Relaxed surfaces of NbO13Ba3Sc4Sr2 (P4/mmm)

Miller indices refer to the conventional cell with roughly a = 4.1 Å, c = 59.7 Å. A slab's termination, or an adsorbate's site, needn't be the most stable one. Unless it was free, the lattice is the bulk crystal's, which may come from another functional.

A (001) slab with BaSc2Sr2O5 beyond the crystal's formula (Ba10Nb3O44Sc14Sr8, net moment 1.1 μB), relaxed in r2SCAN:
79
Lattice="4.1019 0 0 0 4.1019 0 0 0 83.4393" pbc="T T F"
Sr 2.051 2.051 8.063
O 2.051 0 9.515
O 0 2.051 9.515
Sc 0 0 9.817
O 0 0 11.838
Ba 2.051 2.051 11.928
Sc 0 0 13.819
O 2.051 0 14.145
O 0 2.051 14.145
Sr 2.051 2.051 15.813
O 2.051 0 17.417
O 0 2.051 17.417
Sc 0 0 17.765
O 0 0 19.745
Ba 2.051 2.051 19.766
Sc 0 0 21.729
O 2.051 0 22.058
O 0 2.051 22.058
Sr 2.051 2.051 23.701
O 2.051 0 25.326
O 0 2.051 25.326
Sc 0 0 25.665
O 0 0 27.647
Ba 2.051 2.051 27.647
Sc 0 0 29.629
O 2.051 0 29.967
O 0 2.051 29.967
Sr 2.051 2.051 31.594
O 2.051 0 33.237
O 0 2.051 33.237
Sc 0 0 33.581
Ba 2.051 2.051 35.477
O 0 0 35.568
Nb 0 0 37.631
O 2.051 0 37.61
O 0 2.051 37.61
O 0 0 39.665
Ba 2.051 2.051 39.661
Nb 0 0 41.72
O 2.051 0 41.72
O 0 2.051 41.72
O 0 0 43.775
Ba 2.051 2.051 43.778
Nb 0 0 45.808
O 2.051 0 45.829
O 0 2.051 45.829
O 0 0 47.872
Ba 2.051 2.051 47.963
Sc 0 0 49.858
O 2.051 0 50.202
O 0 2.051 50.202
Sr 2.051 2.051 51.846
O 2.051 0 53.472
O 0 2.051 53.472
Sc 0 0 53.811
O 0 0 55.792
Ba 2.051 2.051 55.792
Sc 0 0 57.774
O 2.051 0 58.113
O 0 2.051 58.113
Sr 2.051 2.051 59.738
O 2.051 0 61.381
O 0 2.051 61.381
Sc 0 0 61.711
O 0 0 63.694
Ba 2.051 2.051 63.673
Sc 0 0 65.674
O 2.051 0 66.022
O 0 2.051 66.022
Sr 2.051 2.051 67.626
O 2.051 0 69.294
O 0 2.051 69.294
Sc 0 0 69.62
Ba 2.051 2.051 71.512
O 0 0 71.602
Sc 0 0 73.622
O 2.051 0 73.924
O 0 2.051 73.924
Sr 2.051 2.051 75.376

A (001) slab with Ba3Sc6Sr4O15 beyond the crystal's formula (Ba12Nb3O54Sc18Sr10, net moment 1.1 μB), relaxed in r2SCAN:
97
Lattice="4.1019 0 0 0 4.1019 0 0 0 99.2363" pbc="T T F"
Sr 2.051 2.051 8.069
O 2.051 0 9.519
O 0 2.051 9.519
Sc 0 0 9.823
O 0 0 11.841
Ba 2.051 2.051 11.929
Sc 0 0 13.824
O 2.051 0 14.148
O 0 2.051 14.148
Sr 2.051 2.051 15.817
O 2.051 0 17.419
O 0 2.051 17.419
Sc 0 0 17.768
O 0 0 19.748
Ba 2.051 2.051 19.769
Sc 0 0 21.731
O 2.051 0 22.06
O 0 2.051 22.06
Sr 2.051 2.051 23.706
O 2.051 0 25.326
O 0 2.051 25.326
Sc 0 0 25.667
O 0 0 27.648
Ba 2.051 2.051 27.654
Sc 0 0 29.63
O 2.051 0 29.966
O 0 2.051 29.966
Sr 2.051 2.051 31.599
O 2.051 0 33.232
O 0 2.051 33.232
Sc 0 0 33.567
O 0 0 35.549
Ba 2.051 2.051 35.541
Sc 0 0 37.53
O 2.051 0 37.871
O 0 2.051 37.871
Sr 2.051 2.051 39.492
O 2.051 0 41.14
O 0 2.051 41.14
Sc 0 0 41.482
Ba 2.051 2.051 43.373
O 0 0 43.468
Nb 0 0 45.531
O 2.051 0 45.51
O 0 2.051 45.51
O 0 0 47.563
Ba 2.051 2.051 47.56
Nb 0 0 49.618
O 2.051 0 49.618
O 0 2.051 49.618
O 0 0 51.673
Ba 2.051 2.051 51.677
Nb 0 0 53.706
O 2.051 0 53.727
O 0 2.051 53.727
O 0 0 55.768
Ba 2.051 2.051 55.863
Sc 0 0 57.755
O 2.051 0 58.097
O 0 2.051 58.097
Sr 2.051 2.051 59.744
O 2.051 0 61.365
O 0 2.051 61.365
Sc 0 0 61.707
O 0 0 63.687
Ba 2.051 2.051 63.695
Sc 0 0 65.669
O 2.051 0 66.005
O 0 2.051 66.005
Sr 2.051 2.051 67.637
O 2.051 0 69.27
O 0 2.051 69.27
Sc 0 0 69.606
O 0 0 71.588
Ba 2.051 2.051 71.583
Sc 0 0 73.569
O 2.051 0 73.91
O 0 2.051 73.91
Sr 2.051 2.051 75.531
O 2.051 0 77.177
O 0 2.051 77.177
Sc 0 0 77.505
O 0 0 79.489
Ba 2.051 2.051 79.467
Sc 0 0 81.469
O 2.051 0 81.817
O 0 2.051 81.817
Sr 2.051 2.051 83.419
O 2.051 0 85.089
O 0 2.051 85.089
Sc 0 0 85.413
Ba 2.051 2.051 87.307
O 0 0 87.395
Sc 0 0 89.414
O 2.051 0 89.718
O 0 2.051 89.718
Sr 2.051 2.051 91.167

A (001) slab with Ba2NbSc2Sr2O8 beyond the crystal's formula (Ba17Nb6O73Sc22Sr12, net moment 3.5 μB), relaxed in r2SCAN:
130
Lattice="4.1019 0 0 0 4.1019 0 0 0 127.383" pbc="T T F"
Sr 2.051 2.051 8.078
O 2.051 0 9.53
O 0 2.051 9.53
Sc 0 0 9.83
O 0 0 11.849
Ba 2.051 2.051 11.936
Sc 0 0 13.831
O 2.051 0 14.157
O 0 2.051 14.157
Sr 2.051 2.051 15.82
O 2.051 0 17.43
O 0 2.051 17.43
Sc 0 0 17.774
O 0 0 19.756
Ba 2.051 2.051 19.769
Sc 0 0 21.739
O 2.051 0 22.071
O 0 2.051 22.071
Sr 2.051 2.051 23.707
O 2.051 0 25.342
O 0 2.051 25.342
Sc 0 0 25.689
Ba 2.051 2.051 27.587
O 0 0 27.674
Nb 0 0 29.739
O 2.051 0 29.717
O 0 2.051 29.717
O 0 0 31.772
Ba 2.051 2.051 31.77
Nb 0 0 33.827
O 2.051 0 33.827
O 0 2.051 33.827
O 0 0 35.881
Ba 2.051 2.051 35.886
Nb 0 0 37.914
O 2.051 0 37.934
O 0 2.051 37.934
O 0 0 39.975
Ba 2.051 2.051 40.073
Sc 0 0 41.962
O 2.051 0 42.301
O 0 2.051 42.301
Sr 2.051 2.051 43.953
O 2.051 0 45.568
O 0 2.051 45.568
Sc 0 0 45.913
O 0 0 47.893
Ba 2.051 2.051 47.906
Sc 0 0 49.875
O 2.051 0 50.208
O 0 2.051 50.208
Sr 2.051 2.051 51.846
O 2.051 0 53.471
O 0 2.051 53.471
Sc 0 0 53.812
O 0 0 55.793
Ba 2.051 2.051 55.796
Sc 0 0 57.774
O 2.051 0 58.111
O 0 2.051 58.111
Sr 2.051 2.051 59.743
O 2.051 0 61.372
O 0 2.051 61.372
Sc 0 0 61.711
O 0 0 63.692
Ba 2.051 2.051 63.692
Sc 0 0 65.672
O 2.051 0 66.011
O 0 2.051 66.011
Sr 2.051 2.051 67.64
O 2.051 0 69.272
O 0 2.051 69.272
Sc 0 0 69.609
O 0 0 71.59
Ba 2.051 2.051 71.587
Sc 0 0 73.571
O 2.051 0 73.912
O 0 2.051 73.912
Sr 2.051 2.051 75.537
O 2.051 0 77.175
O 0 2.051 77.175
Sc 0 0 77.508
O 0 0 79.49
Ba 2.051 2.051 79.477
Sc 0 0 81.47
O 2.051 0 81.815
O 0 2.051 81.815
Sr 2.051 2.051 83.43
O 2.051 0 85.082
O 0 2.051 85.082
Sc 0 0 85.421
Ba 2.051 2.051 87.31
O 0 0 87.408
O 2.051 0 89.449
O 0 2.051 89.449
Nb 0 0 89.469
O 0 0 91.502
Ba 2.051 2.051 91.497
Nb 0 0 93.556
O 2.051 0 93.556
O 0 2.051 93.556
O 0 0 95.611
Ba 2.051 2.051 95.614
Nb 0 0 97.644
O 2.051 0 97.666
O 0 2.051 97.666
O 0 0 99.709
Ba 2.051 2.051 99.796
Sc 0 0 101.694
O 2.051 0 102.041
O 0 2.051 102.041
Sr 2.051 2.051 103.676
O 2.051 0 105.312
O 0 2.051 105.312
Sc 0 0 105.644
O 0 0 107.628
Ba 2.051 2.051 107.614
Sc 0 0 109.609
O 2.051 0 109.953
O 0 2.051 109.953
Sr 2.051 2.051 111.563
O 2.051 0 113.226
O 0 2.051 113.226
Sc 0 0 113.552
Ba 2.051 2.051 115.447
O 0 0 115.534
Sc 0 0 117.553
O 2.051 0 117.853
O 0 2.051 117.853
Sr 2.051 2.051 119.305

A (001) slab with BaO beyond the crystal's formula (Ba10Nb3O40Sc12Sr6, net moment 0.8 μB), relaxed in r2SCAN:
71
Lattice="4.1019 0 0 0 4.1019 0 0 0 75.5408" pbc="T T F"
O 0 0 7.896
Ba 2.051 2.051 8.12
Sc 0 0 9.836
O 2.051 0 10.207
O 0 2.051 10.207
Sr 2.051 2.051 11.867
O 2.051 0 13.488
O 0 2.051 13.488
Sc 0 0 13.823
O 0 0 15.804
Ba 2.051 2.051 15.806
Sc 0 0 17.785
O 2.051 0 18.124
O 0 2.051 18.124
Sr 2.051 2.051 19.752
O 2.051 0 21.387
O 0 2.051 21.387
Sc 0 0 21.722
O 0 0 23.704
Ba 2.051 2.051 23.695
Sc 0 0 25.684
O 2.051 0 26.026
O 0 2.051 26.026
Sr 2.051 2.051 27.645
O 2.051 0 29.293
O 0 2.051 29.293
Sc 0 0 29.634
Ba 2.051 2.051 31.527
O 0 0 31.621
Nb 0 0 33.683
O 2.051 0 33.662
O 0 2.051 33.662
O 0 0 35.716
Ba 2.051 2.051 35.713
Nb 0 0 37.77
O 2.051 0 37.77
O 0 2.051 37.77
O 0 0 39.825
Ba 2.051 2.051 39.828
Nb 0 0 41.858
O 2.051 0 41.878
O 0 2.051 41.878
O 0 0 43.92
Ba 2.051 2.051 44.014
Sc 0 0 45.907
O 2.051 0 46.248
O 0 2.051 46.248
Sr 2.051 2.051 47.896
O 2.051 0 49.515
O 0 2.051 49.515
Sc 0 0 49.857
O 0 0 51.837
Ba 2.051 2.051 51.845
Sc 0 0 53.819
O 2.051 0 54.154
O 0 2.051 54.154
Sr 2.051 2.051 55.789
O 2.051 0 57.417
O 0 2.051 57.417
Sc 0 0 57.756
O 0 0 59.736
Ba 2.051 2.051 59.735
Sc 0 0 61.718
O 2.051 0 62.053
O 0 2.051 62.053
Sr 2.051 2.051 63.673
O 2.051 0 65.334
O 0 2.051 65.334
Sc 0 0 65.705
Ba 2.051 2.051 67.421
O 0 0 67.645

A (001) slab with Ba2NbO4 beyond the crystal's formula (Ba17Nb6O69Sc20Sr10, net moment 1.6 μB), relaxed in r2SCAN:
122
Lattice="4.1019 0 0 0 4.1019 0 0 0 119.4887" pbc="T T F"
O 0 0 7.907
Ba 2.051 2.051 8.13
Sc 0 0 9.847
O 2.051 0 10.218
O 0 2.051 10.218
Sr 2.051 2.051 11.878
O 2.051 0 13.499
O 0 2.051 13.499
Sc 0 0 13.834
O 0 0 15.816
Ba 2.051 2.051 15.816
Sc 0 0 17.797
O 2.051 0 18.136
O 0 2.051 18.136
Sr 2.051 2.051 19.76
O 2.051 0 21.404
O 0 2.051 21.404
Sc 0 0 21.748
Ba 2.051 2.051 23.641
O 0 0 23.732
Nb 0 0 25.796
O 2.051 0 25.774
O 0 2.051 25.774
O 0 0 27.828
Ba 2.051 2.051 27.825
Nb 0 0 29.882
O 2.051 0 29.882
O 0 2.051 29.882
O 0 0 31.937
Ba 2.051 2.051 31.94
Nb 0 0 33.969
O 2.051 0 33.99
O 0 2.051 33.99
O 0 0 36.03
Ba 2.051 2.051 36.127
Sc 0 0 38.016
O 2.051 0 38.356
O 0 2.051 38.356
Sr 2.051 2.051 40.007
O 2.051 0 41.623
O 0 2.051 41.623
Sc 0 0 41.967
O 0 0 43.947
Ba 2.051 2.051 43.96
Sc 0 0 45.929
O 2.051 0 46.261
O 0 2.051 46.261
Sr 2.051 2.051 47.901
O 2.051 0 49.524
O 0 2.051 49.524
Sc 0 0 49.865
O 0 0 51.846
Ba 2.051 2.051 51.851
Sc 0 0 53.827
O 2.051 0 54.163
O 0 2.051 54.163
Sr 2.051 2.051 55.796
O 2.051 0 57.425
O 0 2.051 57.425
Sc 0 0 57.764
O 0 0 59.744
Ba 2.051 2.051 59.744
Sc 0 0 61.725
O 2.051 0 62.064
O 0 2.051 62.064
Sr 2.051 2.051 63.692
O 2.051 0 65.326
O 0 2.051 65.326
Sc 0 0 65.662
O 0 0 67.643
Ba 2.051 2.051 67.638
Sc 0 0 69.623
O 2.051 0 69.965
O 0 2.051 69.965
Sr 2.051 2.051 71.588
O 2.051 0 73.228
O 0 2.051 73.228
Sc 0 0 73.56
O 0 0 75.542
Ba 2.051 2.051 75.529
Sc 0 0 77.522
O 2.051 0 77.866
O 0 2.051 77.866
Sr 2.051 2.051 79.481
O 2.051 0 81.133
O 0 2.051 81.133
Sc 0 0 81.473
Ba 2.051 2.051 83.361
O 0 0 83.458
Nb 0 0 85.52
O 2.051 0 85.499
O 0 2.051 85.499
Ba 2.051 2.051 87.548
O 0 0 87.552
Nb 0 0 89.606
O 2.051 0 89.606
O 0 2.051 89.606
O 0 0 91.661
Ba 2.051 2.051 91.664
Nb 0 0 93.693
O 2.051 0 93.715
O 0 2.051 93.715
O 0 0 95.757
Ba 2.051 2.051 95.847
Sc 0 0 97.741
O 2.051 0 98.085
O 0 2.051 98.085
Sr 2.051 2.051 99.728
O 2.051 0 101.353
O 0 2.051 101.353
Sc 0 0 101.692
O 0 0 103.673
Ba 2.051 2.051 103.673
Sc 0 0 105.655
O 2.051 0 105.989
O 0 2.051 105.989
Sr 2.051 2.051 107.611
O 2.051 0 109.271
O 0 2.051 109.271
Sc 0 0 109.642
Ba 2.051 2.051 111.358
O 0 0 111.582
